Relaxed crystal structures

Zr4NbTe4 (I4/m), relaxed in r2SCAN:
{"group": "I4/m", "cell": {"a": 10.718, "c": 3.903}, "sites": [["Zr", "8h", 0.3146, 0.3773, 0], ["Nb", "2a", 0, 0, 0], ["Te", "8h", 0.0561, 0.28, 0]]}
